Relaxed point defects in AgHg2BS4 (Pmn21)

Each is one defect in a periodic cell, named by the atoms that it adds and removes. Nearby atoms may have rearranged, and its site needn't be the most stable one. Unless it was free, the lattice is the bulk crystal's, which may come from another functional.

Li in place of one Hg atom (Ag8B8Hg15LiS32, charge +1), relaxed in r2SCAN:
64
Lattice="7.7957 6.6207 -6.4556 7.7957 -6.6207 -6.4556 -7.7957 6.6207 -6.4556" pbc="T T T"
S 7.771 5.333 -18.095
B 7.816 5.387 -16.13
Ag 3.927 5.792 -16.09
S 6.18 4.533 -15.58
S 9.442 4.488 -15.586
S 3.959 8.005 -14.825
Hg 1.964 5.055 -13.374
Hg 1.747 10.981 -13.152
Hg 5.898 4.691 -13.11
Hg 9.818 4.704 -13.113
Ag 7.844 1.093 -13.007
B 4.069 1.385 -13.009
B 11.684 1.257 -12.911
B 3.908 7.835 -12.899
S 10.072 2.157 -12.358
S 5.608 2.182 -12.313
S 2.257 8.637 -12.298
S 11.683 -0.519 -12.151
S 3.907 6.037 -12.188
S 3.457 -0.211 -12.099
S 2.372 1.58 -12.085
S 7.692 -1.123 -11.692
S 0.037 5.113 -11.653
S 7.828 5.43 -11.635
Hg -1.743 1.859 -9.956
Hg -1.825 8.679 -9.965
Hg 9.727 1.895 -9.886
Hg 5.698 1.922 -9.791
Hg 1.923 8.598 -9.796
B 7.742 -1.233 -9.739
B 0.002 5.346 -9.708
B 7.807 5.367 -9.693
Ag 3.804 5.545 -9.667
Ag 3.917 -0.921 -9.636
Li 1.875 2.075 -9.631
Ag -3.9 5.703 -9.575
S 6.113 -2.103 -9.168
S 9.359 -2.146 -9.249
S -1.662 4.488 -9.177
S 6.177 4.5 -9.164
S 9.444 4.482 -9.168
S 1.564 4.405 -9.124
S 7.755 0.546 -9
S 0.136 0.554 -9.019
S -0.023 7.143 -9.037
S 3.733 1.319 -8.387
S 3.895 7.798 -8.392
S -3.808 8.009 -8.427
Hg 5.743 -1.841 -6.69
Hg -1.586 4.163 -6.745
Hg 5.74 4.693 -6.714
Hg 1.968 4.819 -6.715
Ag 7.724 0.751 -6.452
Ag 0.131 1.005 -6.524
B 3.917 1.294 -6.478
Ag 7.651 -5.68 -6.386
S 5.579 2.141 -5.971
S 5.48 -4.428 -5.918
S 2.327 2.235 -5.872
S -2.26 1.981 -5.751
S 3.891 -0.477 -5.688
Hg 1.928 1.818 -3.474
Hg -1.865 1.965 -3.227
S 0.051 0.512 -2.444

Li in place of one Hg atom (Ag8B8Hg15LiS32, charge +3, atomic moments summing to 1.4 μB), loosely relaxed in r2SCAN:
64
Lattice="7.7957 6.6207 -6.4556 7.7957 -6.6207 -6.4556 -7.7957 6.6207 -6.4556" pbc="T T T"
B 7.878 5.1 -16.281
Ag 3.929 5.457 -16.16
S 6.245 4.364 -15.616
S 9.532 4.421 -15.613
S 4.139 7.744 -14.969
Hg 2.075 5.069 -13.382
Hg 2.104 11.366 -13.274
Hg 5.965 4.628 -13.169
B 4.455 1.048 -13.111
Hg 9.797 4.548 -13.101
Ag 7.881 1.006 -13.017
B 11.713 1.262 -12.981
B 4.015 7.859 -13.012
Ag 0.088 7.405 -12.907
S 2.383 8.744 -12.543
S 10.093 2.083 -12.35
S 5.662 2.117 -12.266
S 4.021 6.073 -12.253
S 11.808 -0.502 -12.176
S 3.905 -0.45 -12.227
S 7.799 -1.202 -11.675
S 7.846 5.441 -11.67
S 0.05 11.528 -11.718
S 0.107 5.163 -11.611
S 0.445 1.617 -10.618
Hg -2.342 2.68 -10.06
Hg 2.042 8.567 -10.103
Hg -1.922 8.503 -10.016
Hg 9.853 1.931 -9.81
Ag 3.938 5.554 -9.751
B 7.842 -1.244 -9.743
Ag 3.886 -0.88 -9.669
Hg 5.818 1.753 -9.734
B 7.797 5.318 -9.718
B 0.041 5.491 -9.681
S 9.398 -2.245 -9.214
S 6.175 -2.05 -9.183
S 0.031 0.326 -9.152
S 6.192 4.384 -9.238
S 9.489 4.505 -9.244
S 1.608 4.57 -9.105
S 0.075 7.304 -9.068
S 7.9 0.527 -8.99
S -1.696 4.847 -9.044
Li 1.632 2.314 -8.579
S 3.888 7.773 -8.462
S 3.728 1.304 -8.439
S -3.892 8.194 -8.3
Hg 5.678 4.549 -6.799
Hg 5.912 -1.675 -6.729
Hg 2.02 5.048 -6.741
B 3.928 1.217 -6.537
Hg -1.948 4.505 -6.537
Ag 7.392 -6.06 -6.315
Ag 0.129 1.146 -6.272
S 5.472 -4.38 -6.038
S 5.589 2.049 -6.011
S -2.19 2.091 -5.867
S 2.396 2.261 -5.939
S 3.878 -0.548 -5.769
Hg 1.692 1.714 -3.626
Ag 3.783 -0.55 -3.253
Hg -1.943 2.068 -3.278
S -0.046 0.453 -2.401

Li in place of one Hg atom (Ag8B8Hg15LiS32, charge +2, atomic moments summing to 0.7 μB), loosely relaxed in r2SCAN:
64
Lattice="7.7957 6.6207 -6.4556 7.7957 -6.6207 -6.4556 -7.7957 6.6207 -6.4556" pbc="T T T"
B 7.877 5.109 -16.277
Ag 3.93 5.453 -16.134
S 6.242 4.355 -15.613
S 9.524 4.409 -15.61
S 4.138 7.754 -14.959
Hg 2.076 5.072 -13.378
Hg 2.053 11.378 -13.253
Hg 5.973 4.634 -13.169
B 4.456 1.047 -13.109
Hg 9.81 4.564 -13.106
Ag 7.86 0.99 -13.001
B 11.711 1.282 -12.973
B 4.007 7.854 -13.001
Ag 0.074 7.41 -12.906
S 2.378 8.739 -12.531
S 10.077 2.097 -12.36
S 5.656 2.116 -12.257
S 3.908 -0.457 -12.233
S 11.808 -0.482 -12.156
S 4.019 6.065 -12.244
S 7.787 -1.243 -11.672
S 7.851 5.447 -11.672
S 0.027 11.51 -11.706
S 0.103 5.168 -11.609
S 0.508 1.607 -10.611
Hg -2.295 2.659 -10.077
Hg 2.033 8.584 -10.081
Hg -1.913 8.488 -10.028
Hg 9.877 1.942 -9.833
B 7.845 -1.248 -9.74
Ag 3.869 -0.897 -9.688
Hg 5.828 1.725 -9.73
B 7.803 5.324 -9.721
B 0.042 5.489 -9.679
Ag 3.94 5.512 -9.738
S 9.395 -2.255 -9.206
S 6.172 -2.041 -9.177
S -0.031 0.323 -9.168
S 6.212 4.373 -9.242
S 9.496 4.515 -9.237
S 1.61 4.577 -9.092
S 0.07 7.293 -9.059
S 7.919 0.524 -8.994
S -1.691 4.828 -9.044
Li 1.636 2.316 -8.587
S 3.889 7.761 -8.457
S 3.732 1.313 -8.447
S -3.893 8.198 -8.294
Hg 5.666 4.594 -6.818
Hg 5.897 -1.687 -6.719
Hg 2.014 5.093 -6.732
B 3.94 1.225 -6.546
Hg -1.969 4.491 -6.546
Ag 7.428 -6.047 -6.34
Ag 0.129 1.145 -6.319
S 5.484 -4.378 -6.042
S 5.588 2.07 -6.021
S 2.397 2.27 -5.962
S -2.194 2.082 -5.859
S 3.878 -0.531 -5.765
Hg 1.686 1.701 -3.666
Hg -1.949 2.075 -3.266
Ag 3.796 -0.546 -3.245
S -0.035 0.464 -2.416

Ni in place of one B atom (Ag8B7Hg16NiS32, charge -1, atomic moments summing to 1.8 μB), loosely relaxed in r2SCAN:
64
Lattice="7.7957 6.6207 -6.4556 7.7957 -6.6207 -6.4556 -7.7957 6.6207 -6.4556" pbc="T T T"
B 7.795 5.41 -16.144
Ag 3.885 5.565 -16.116
S 6.185 4.521 -15.578
S 9.407 4.523 -15.578
S 3.859 7.778 -14.847
Hg 1.864 4.597 -13.191
Hg 5.74 4.76 -13.131
Hg 9.851 4.759 -13.131
Hg 2.049 11.37 -13.109
Ag 0 0.915 -12.868
B 3.882 1.284 -12.908
B 11.708 1.285 -12.909
B 3.873 7.839 -12.911
Ag 7.794 1.151 -12.795
S 2.291 8.802 -12.366
S 2.239 2.111 -12.348
S 5.479 2.206 -12.322
S 10.111 2.205 -12.324
S 3.93 -0.493 -12.169
S 11.664 -0.49 -12.164
S 3.809 6.065 -12.186
S 0.003 5.438 -11.776
S 7.795 -1.202 -11.704
S 7.795 5.237 -11.612
S 0.001 11.909 -11.629
Hg 5.872 1.942 -9.874
Hg 9.719 1.94 -9.876
Hg -1.792 8.574 -9.938
Hg 1.797 8.578 -9.932
B 7.794 -1.285 -9.763
Hg -1.969 2.014 -9.838
Hg 1.969 2.014 -9.833
Ag 3.912 -1.055 -9.667
B 7.795 5.335 -9.666
Ag 4.098 5.819 -9.682
Ni 0.001 5.168 -9.54
S 6.173 -2.186 -9.221
S 9.417 -2.188 -9.222
S 2.056 4.449 -9.086
S -2.055 4.451 -9.091
S 6.189 4.465 -9.096
S 9.403 4.466 -9.098
S 7.795 0.497 -9
S -0.002 0.588 -9.004
S -0.001 7.297 -8.813
S 3.937 1.154 -8.391
S -3.854 8.011 -8.386
S 3.856 8.004 -8.389
Hg 5.936 -2.016 -6.735
Hg 5.747 4.753 -6.652
Hg -1.993 4.576 -6.615
Hg 2 4.572 -6.605
Ag -0.004 0.815 -6.467
Ag 7.794 1.071 -6.497
B 3.919 1.217 -6.456
S 5.555 -4.507 -5.895
S -2.263 2.049 -5.904
S 2.259 2.045 -5.903
S 5.501 2.183 -5.911
S 3.986 -0.556 -5.73
Hg 1.937 1.848 -3.432
Hg -1.935 1.853 -3.435
Ag 3.699 -0.796 -3.223
S -0.001 0.498 -2.491

Ni in place of one B atom (Ag8B7Hg16NiS32, charge +1, atomic moments summing to 1.7 μB), relaxed in r2SCAN:
64
Lattice="7.7957 6.6207 -6.4556 7.7957 -6.6207 -6.4556 -7.7957 6.6207 -6.4556" pbc="T T T"
S 7.796 5.344 -18.07
B 7.795 5.419 -16.137
Ag 3.871 5.657 -16.108
S 9.428 4.581 -15.55
S 6.164 4.581 -15.548
S 3.87 7.859 -14.846
Hg 1.975 4.637 -13.223
Hg 5.769 4.69 -13.059
Hg 9.822 4.688 -13.062
Hg 1.996 11.3 -13.097
Ag 0.001 0.94 -12.88
B 3.892 1.257 -12.925
B 11.699 1.257 -12.926
B 3.869 7.856 -12.904
Ag 7.796 1.076 -12.823
S 2.261 2.127 -12.385
S 5.506 2.154 -12.35
S 10.085 2.153 -12.35
S 2.26 8.766 -12.337
S 3.889 -0.517 -12.175
S 11.702 -0.516 -12.175
S 3.831 6.073 -12.18
S -0.001 5.407 -11.82
S 7.796 5.323 -11.618
Hg -1.966 1.936 -9.908
Hg 1.969 1.934 -9.905
Hg 5.904 1.927 -9.886
Hg 9.692 1.926 -9.886
Hg -1.885 8.733 -9.853
Hg 1.88 8.731 -9.851
B 7.797 -1.291 -9.773
Ag 3.929 -0.963 -9.654
B 7.795 5.35 -9.677
Ag 4.018 5.669 -9.653
Ni -0.001 5.322 -9.645
S 6.162 -2.178 -9.231
S 9.431 -2.178 -9.231
S -1.898 4.434 -9.08
S 1.897 4.435 -9.085
S 6.185 4.455 -9.111
S 9.406 4.456 -9.111
S 7.797 0.48 -8.995
S 0 0.61 -8.983
S -0.003 7.338 -8.85
S 3.929 1.237 -8.39
S -3.867 7.887 -8.414
S 3.866 7.888 -8.415
Hg 5.818 -1.979 -6.769
Hg -2.054 4.563 -6.566
Hg 2.059 4.563 -6.572
Hg 5.801 4.682 -6.641
Ag 0 0.905 -6.458
Ag 7.794 1.061 -6.486
B 3.923 1.234 -6.448
S 5.535 -4.493 -5.931
S -2.274 2.068 -5.894
S 2.272 2.068 -5.894
S 5.533 2.145 -5.882
S 3.961 -0.549 -5.724
S 0.002 5.381 -5.254
Hg -1.914 1.878 -3.422
Hg 1.913 1.878 -3.421
Ag 3.78 -0.955 -3.197
S -0.001 0.504 -2.483

Ni in place of one B atom (Ag8B7Hg16NiS32, charge +3), relaxed in r2SCAN:
64
Lattice="7.7957 6.6207 -6.4556 7.7957 -6.6207 -6.4556 -7.7957 6.6207 -6.4556" pbc="T T T"
S 7.797 5.325 -18.076
B 7.794 5.419 -16.145
S 6.153 4.604 -15.552
S 9.439 4.607 -15.554
S 3.845 7.889 -14.845
Hg 1.953 4.589 -13.149
Hg 5.744 4.771 -13.083
Hg 9.849 4.775 -13.088
Hg 1.986 11.331 -13.121
B 3.915 1.218 -12.952
B 11.674 1.219 -12.953
B 3.839 7.851 -12.9
Ag 7.795 1.195 -12.796
S 2.275 2.086 -12.398
S 5.496 2.163 -12.382
S 10.093 2.165 -12.386
S 2.25 8.779 -12.328
S 3.909 -0.546 -12.187
S 11.679 -0.544 -12.188
S 3.799 6.076 -12.147
S 7.797 -1.193 -11.676
S 0.001 5.563 -11.722
S 7.796 5.266 -11.635
Hg -1.978 1.88 -9.92
Hg 1.979 1.878 -9.919
Hg 5.926 1.905 -9.928
Hg 9.67 1.905 -9.93
Hg -1.912 8.774 -9.845
Hg 1.907 8.776 -9.843
B 7.797 -1.294 -9.743
Ag 3.965 -0.919 -9.655
Ag 11.636 -0.924 -9.654
B 7.794 5.373 -9.705
Ni -0.001 5.381 -9.596
Ag -3.96 5.568 -9.615
Ag 3.961 5.57 -9.615
S 6.163 -2.175 -9.176
S 9.432 -2.174 -9.177
S -1.822 4.401 -9.06
S 1.821 4.403 -9.066
S 6.191 4.448 -9.118
S 9.4 4.448 -9.119
S 7.797 0.483 -8.965
S 0 0.61 -8.989
S -0.003 7.362 -8.821
S 3.95 1.272 -8.389
S -3.852 7.809 -8.441
S 3.849 7.81 -8.443
Hg 5.845 -2.025 -6.694
Hg 5.813 4.722 -6.664
Ag 7.793 -5.724 -6.455
Ag 0 0.839 -6.463
Ag 7.788 1.124 -6.503
Hg -2.041 4.487 -6.491
Hg 2.043 4.487 -6.498
B 3.952 1.23 -6.443
S 5.518 -4.532 -5.943
S -2.268 2.016 -5.897
S 2.265 2.017 -5.897
S 5.54 2.164 -5.871
S 3.994 -0.544 -5.69
Hg -1.928 1.911 -3.411
Hg 1.925 1.913 -3.409
S -0.001 0.525 -2.512

Ni in place of one B atom (Ag8B7Hg16NiS32, charge -3), loosely relaxed in r2SCAN:
64
Lattice="7.7957 6.6207 -6.4556 7.7957 -6.6207 -6.4556 -7.7957 6.6207 -6.4556" pbc="T T T"
B 7.793 5.435 -16.114
Ag 3.892 5.545 -16.097
S 6.189 4.539 -15.542
S 9.4 4.54 -15.54
S 3.888 7.737 -14.811
Hg 1.682 4.648 -13.251
Hg 5.683 4.83 -13.124
Hg 2.088 11.427 -13.1
B 3.858 1.295 -12.887
B 11.733 1.297 -12.887
B 3.87 7.807 -12.881
Ag 0.001 0.873 -12.834
Ag 7.795 1.304 -12.753
S 2.21 2.109 -12.367
S 2.308 8.825 -12.395
S 5.428 2.253 -12.27
S 10.164 2.254 -12.273
S 3.949 -0.473 -12.141
S 11.65 -0.468 -12.131
S 3.746 6.051 -12.138
S 7.802 -1.101 -11.757
S 7.793 5.157 -11.587
S -0.002 5.43 -11.613
S 0 11.846 -11.606
Hg -1.691 8.578 -10.02
Hg 1.698 8.578 -10.009
B 7.795 -1.286 -9.841
Hg 5.822 1.914 -9.831
Hg 9.771 1.912 -9.834
Hg -1.95 2.13 -9.831
Hg 1.959 2.132 -9.828
Ag 3.897 -1.077 -9.655
B 7.793 5.315 -9.651
Ag 4.007 5.745 -9.62
Ni -0.002 5.377 -9.469
S 6.176 -2.209 -9.319
S 9.414 -2.214 -9.315
S 6.184 4.454 -9.07
S 9.402 4.453 -9.07
S 7.796 0.483 -9.023
S 0.001 0.607 -9.026
S -1.923 4.464 -9.049
S 1.912 4.464 -9.044
S -0.002 7.377 -8.748
S 3.909 1.109 -8.356
S -3.799 7.993 -8.36
S 3.804 7.984 -8.361
Hg 6.102 -1.971 -6.796
Hg 2.107 -1.79 -6.667
Hg -1.967 4.491 -6.59
Hg 1.997 4.486 -6.583
Hg 5.71 4.81 -6.644
Ag -0.005 0.714 -6.495
Ag 7.798 0.962 -6.489
B 3.922 1.186 -6.425
S 5.586 -4.509 -5.914
S -2.25 1.975 -5.863
S 2.246 1.971 -5.863
S 5.484 2.207 -5.945
S 4.045 -0.57 -5.681
Hg -2.005 1.773 -3.378
Hg 2.008 1.762 -3.377
Ag 3.78 -0.869 -3.161
S -0.002 0.474 -2.483

Ni in place of one B atom (Ag8B7Hg16NiS32, charge -2, atomic moments summing to 0.9 μB), loosely relaxed in r2SCAN:
64
Lattice="7.7957 6.6207 -6.4556 7.7957 -6.6207 -6.4556 -7.7957 6.6207 -6.4556" pbc="T T T"
B 7.794 5.419 -16.138
Ag 3.911 5.575 -16.099
S 6.193 4.517 -15.568
S 9.399 4.519 -15.568
S 3.879 7.784 -14.838
Hg 1.783 4.623 -13.28
Hg 5.716 4.779 -13.132
Hg 9.872 4.777 -13.132
Hg 2.066 11.374 -13.103
B 3.859 1.291 -12.893
B 11.73 1.292 -12.893
Ag -0.001 7.629 -12.909
B 3.875 7.824 -12.901
Ag 0.001 0.906 -12.849
Ag 7.794 1.235 -12.768
S 2.221 2.125 -12.356
S 2.293 8.798 -12.36
S 5.447 2.228 -12.293
S 10.143 2.228 -12.295
S 3.917 -0.479 -12.15
S 3.783 6.054 -12.183
S 11.675 -0.476 -12.146
S 7.799 -1.143 -11.752
S 0 5.366 -11.76
S 7.795 5.215 -11.606
S 0 11.889 -11.624
Hg 5.864 1.918 -9.853
Hg 9.726 1.917 -9.854
Hg -1.74 8.528 -9.948
Hg 1.744 8.531 -9.94
B 7.796 -1.289 -9.826
Hg -1.952 2.102 -9.836
Hg 1.95 2.095 -9.834
Ag 3.887 -1.047 -9.651
B 7.796 5.322 -9.662
Ag 4.081 5.808 -9.667
Ni 0.005 5.227 -9.576
S 6.167 -2.198 -9.318
S 9.426 -2.199 -9.317
S -2.01 4.487 -9.082
S 2.015 4.481 -9.08
S 6.189 4.453 -9.089
S 9.405 4.455 -9.091
S 7.796 0.474 -9.004
S -0.002 0.602 -9.019
S -0.001 7.278 -8.754
S 3.916 1.158 -8.383
S -3.847 8.021 -8.373
S 3.848 8.015 -8.375
Hg 6.006 -1.996 -6.823
Hg -1.992 4.563 -6.617
Hg 2.001 4.559 -6.615
Hg 5.73 4.758 -6.647
Ag -0.003 0.791 -6.483
B 3.917 1.202 -6.446
S 5.574 -4.495 -5.903
S -2.262 2.028 -5.895
S 2.259 2.024 -5.895
S 5.499 2.179 -5.907
S 4.01 -0.567 -5.727
Hg -1.951 1.812 -3.426
Hg 1.953 1.805 -3.425
Ag 3.718 -0.808 -3.21
S -0.001 0.481 -2.482

Ni in place of one B atom (Ag8B7Hg16NiS32, atomic moments summing to 2.5 μB), relaxed in r2SCAN:
64
Lattice="7.7957 6.6207 -6.4556 7.7957 -6.6207 -6.4556 -7.7957 6.6207 -6.4556" pbc="T T T"
B 7.795 5.424 -16.134
Ag 3.873 5.611 -16.117
S 6.173 4.565 -15.554
S 9.419 4.566 -15.555
S 3.847 7.818 -14.841
Hg 1.931 4.581 -13.208
Hg 5.735 4.782 -13.103
Hg 9.857 4.78 -13.104
Hg 2.037 11.376 -13.114
Ag 0 0.878 -12.877
B 3.898 1.27 -12.919
B 11.692 1.271 -12.92
B 3.857 7.843 -12.901
Ag 7.794 1.159 -12.775
S 2.247 2.099 -12.367
S 2.278 8.806 -12.358
S 5.483 2.207 -12.343
S 10.108 2.207 -12.344
S 3.931 -0.504 -12.172
S 11.659 -0.503 -12.17
S 3.792 6.069 -12.163
S 0.002 5.47 -11.832
S 7.797 -1.203 -11.704
S 7.796 5.236 -11.613
S 0.001 11.896 -11.615
Hg 5.895 1.926 -9.898
Hg 9.698 1.927 -9.899
Hg -1.989 1.958 -9.869
Hg 1.987 1.955 -9.868
Hg -1.863 8.685 -9.907
Hg 1.865 8.685 -9.903
B 7.796 -1.291 -9.767
Ag 3.925 -1.008 -9.663
B 7.795 5.346 -9.675
Ni -0.001 5.354 -9.639
Ag 4.016 5.68 -9.643
S 6.169 -2.19 -9.229
S 9.423 -2.191 -9.23
S -1.9 4.41 -9.067
S 1.898 4.41 -9.069
S 6.188 4.457 -9.1
S 9.404 4.457 -9.101
S 7.797 0.485 -8.994
S -0.001 0.605 -9.006
S -0.001 7.394 -8.82
S 3.949 1.197 -8.386
S -3.855 7.919 -8.407
S 3.856 7.916 -8.407
Hg 5.865 -2.036 -6.751
Hg 5.761 4.763 -6.658
Hg -2.011 4.54 -6.568
Hg 2.015 4.537 -6.571
Ag -0.002 0.806 -6.475
Ag 7.793 1.123 -6.508
B 3.935 1.222 -6.446
S 5.549 -4.521 -5.912
S -2.268 2.033 -5.898
S 2.265 2.032 -5.899
S 5.515 2.188 -5.904
S 4.003 -0.552 -5.707
Hg -1.935 1.86 -3.424
Hg 1.936 1.855 -3.424
Ag 3.781 -0.937 -3.186
S -0.001 0.502 -2.497

Ni in place of one B atom (Ag8B7Hg16NiS32, charge +2, atomic moments summing to 0.9 μB), relaxed in r2SCAN:
64
Lattice="7.7957 6.6207 -6.4556 7.7957 -6.6207 -6.4556 -7.7957 6.6207 -6.4556" pbc="T T T"
S 7.793 5.356 -18.066
B 7.792 5.418 -16.132
Ag 3.864 5.669 -16.108
S 6.157 4.588 -15.537
S 9.429 4.587 -15.54
S 3.86 7.872 -14.843
Hg 2.017 4.647 -13.237
Hg 1.985 11.3 -13.089
Hg 5.762 4.682 -13.043
Hg 9.817 4.678 -13.047
Ag -0.002 0.955 -12.874
B 3.899 1.244 -12.935
B 11.684 1.244 -12.935
B 3.855 7.854 -12.9
Ag 7.79 1.069 -12.838
S 2.27 2.126 -12.391
S 5.512 2.143 -12.36
S 10.069 2.142 -12.362
S 2.245 8.762 -12.332
S 3.895 -0.528 -12.182
S 11.691 -0.528 -12.183
S 3.828 6.076 -12.153
S -0.01 5.418 -11.853
S 7.789 5.336 -11.623
Hg -1.972 1.907 -9.923
Hg 1.969 1.908 -9.918
Hg 5.907 1.92 -9.896
Hg 9.682 1.916 -9.895
B 7.792 -1.291 -9.772
Hg -1.909 8.761 -9.844
Hg 1.889 8.759 -9.843
Ag 3.928 -0.949 -9.653
Ni -0.007 5.367 -9.71
B 7.789 5.369 -9.689
Ag 3.977 5.609 -9.614
S 6.16 -2.183 -9.234
S 9.425 -2.184 -9.231
S -1.841 4.421 -9.082
S 1.828 4.424 -9.087
S 9.396 4.45 -9.106
S 6.183 4.45 -9.107
S 7.79 0.475 -8.992
S -0.003 0.609 -8.981
S -0.009 7.339 -8.868
S 3.931 1.252 -8.388
S -3.864 7.847 -8.428
S 3.85 7.851 -8.428
Hg 5.761 -1.971 -6.785
Hg -2.052 4.55 -6.563
Hg 2.051 4.554 -6.571
Hg 5.809 4.681 -6.634
Ag -0.002 0.917 -6.457
Ag 7.788 1.068 -6.484
B 3.927 1.231 -6.445
S 5.517 -4.494 -5.937
S -2.283 2.061 -5.887
S 2.273 2.067 -5.893
S 5.537 2.141 -5.875
S 3.957 -0.547 -5.697
S -0.002 5.377 -5.253
Hg -1.921 1.878 -3.419
Hg 1.908 1.879 -3.422
Ag 3.809 -1.017 -3.158
S -0.006 0.511 -2.479

Co in place of one B atom (Ag8B7CoHg16S32, atomic moments summing to 3.5 μB), loosely relaxed in r2SCAN:
64
Lattice="7.7957 6.6207 -6.4556 7.7957 -6.6207 -6.4556 -7.7957 6.6207 -6.4556" pbc="T T T"
S 7.797 5.328 -18.065
B 7.795 5.436 -16.124
Ag 3.879 5.645 -16.117
S 6.167 4.584 -15.547
S 9.424 4.584 -15.547
S 3.855 7.839 -14.835
Hg 1.996 4.64 -13.26
Hg 5.77 4.72 -13.077
Hg 9.821 4.717 -13.079
Hg 2.006 11.319 -13.103
Ag 0 0.934 -12.859
B 3.879 1.266 -12.92
B 11.712 1.266 -12.92
B 3.866 7.841 -12.899
Ag 7.795 1.112 -12.8
S 2.252 2.134 -12.375
S 5.485 2.173 -12.34
S 10.105 2.172 -12.34
S 2.256 8.766 -12.35
S 3.888 -0.507 -12.167
S 11.703 -0.506 -12.166
S 3.825 6.064 -12.168
S 0 5.347 -11.866
S 7.796 5.304 -11.607
Hg 5.894 1.918 -9.891
Hg 9.7 1.915 -9.891
Hg -1.975 1.959 -9.884
Hg 1.976 1.956 -9.882
Hg -1.907 8.724 -9.876
Hg 1.906 8.721 -9.875
B 7.796 -1.292 -9.783
Ag 3.918 -0.977 -9.663
B 7.795 5.34 -9.664
Co -0.002 5.382 -9.67
Ag 4.016 5.662 -9.652
S 6.166 -2.191 -9.257
S 9.427 -2.191 -9.256
S 1.885 4.404 -9.051
S 6.19 4.446 -9.102
S 9.401 4.445 -9.103
S 7.796 0.474 -9
S 0 0.612 -8.986
S -1.888 4.404 -9.048
S -0.002 7.437 -8.856
S 3.942 1.217 -8.38
S -3.873 7.894 -8.405
S 3.872 7.892 -8.406
Hg 5.8 -1.976 -6.805
Hg -2.049 4.581 -6.569
Hg 2.054 4.58 -6.573
Hg 5.791 4.701 -6.645
Ag 0.001 0.888 -6.459
Ag 7.795 1.029 -6.486
B 3.927 1.219 -6.444
S 5.543 -4.486 -5.92
S -2.282 2.059 -5.887
S 2.281 2.06 -5.887
S 5.538 2.145 -5.895
S 3.969 -0.558 -5.713
S 0.002 5.396 -5.264
Hg -1.918 1.852 -3.423
Hg 1.918 1.85 -3.422
Ag 3.779 -0.957 -3.196
S 0 0.493 -2.472

Co in place of one B atom (Ag8B7CoHg16S32, charge +2), loosely relaxed in r2SCAN:
64
Lattice="7.7957 6.6207 -6.4556 7.7957 -6.6207 -6.4556 -7.7957 6.6207 -6.4556" pbc="T T T"
S 7.796 5.323 -18.07
B 7.795 5.428 -16.139
S 6.159 4.606 -15.545
S 9.434 4.607 -15.548
S 3.848 7.92 -14.847
Hg 1.998 4.638 -13.185
Hg 5.749 4.765 -13.074
Hg 9.845 4.766 -13.079
Hg 1.984 11.333 -13.131
B 3.914 1.251 -12.952
B 11.677 1.252 -12.952
Ag 0 0.895 -12.91
B 3.848 7.871 -12.903
Ag 7.796 1.142 -12.835
S 2.27 2.117 -12.408
S 5.508 2.174 -12.389
S 10.083 2.176 -12.39
S 2.253 8.791 -12.339
S 3.897 -0.518 -12.191
S 11.691 -0.518 -12.191
S 3.811 6.096 -12.15
S 7.798 -1.202 -11.679
S 0 5.5 -11.713
S 7.797 5.284 -11.634
Hg -1.988 1.855 -9.947
Hg 1.987 1.856 -9.946
Hg 5.924 1.912 -9.936
Hg 9.668 1.914 -9.938
Hg -1.946 8.798 -9.854
Hg 1.94 8.795 -9.851
B 7.798 -1.28 -9.745
Ag 3.962 -0.901 -9.665
Ag 11.638 -0.902 -9.663
B 7.796 5.369 -9.702
Co -0.002 5.374 -9.619
Ag -3.948 5.561 -9.614
Ag 3.954 5.564 -9.615
S 6.166 -2.169 -9.189
S 9.431 -2.167 -9.189
S -1.784 4.407 -9.058
S 1.785 4.41 -9.066
S 6.19 4.453 -9.126
S 9.403 4.454 -9.127
S 7.797 0.494 -8.97
S 0 0.615 -8.989
S -0.004 7.338 -8.892
S 3.947 1.299 -8.391
S -3.854 7.821 -8.441
S 3.853 7.823 -8.442
Hg 5.798 -1.976 -6.733
Hg 5.812 4.723 -6.676
Ag 0.002 0.859 -6.467
Ag 7.791 1.101 -6.497
Hg -2.059 4.515 -6.484
Hg 2.061 4.514 -6.496
B 3.944 1.25 -6.447
S 5.524 -4.503 -5.952
S -2.267 2.042 -5.894
S 2.265 2.044 -5.893
S 5.539 2.174 -5.885
S 3.983 -0.525 -5.693
Hg -1.925 1.903 -3.411
Hg 1.924 1.906 -3.408
S 0 0.52 -2.51
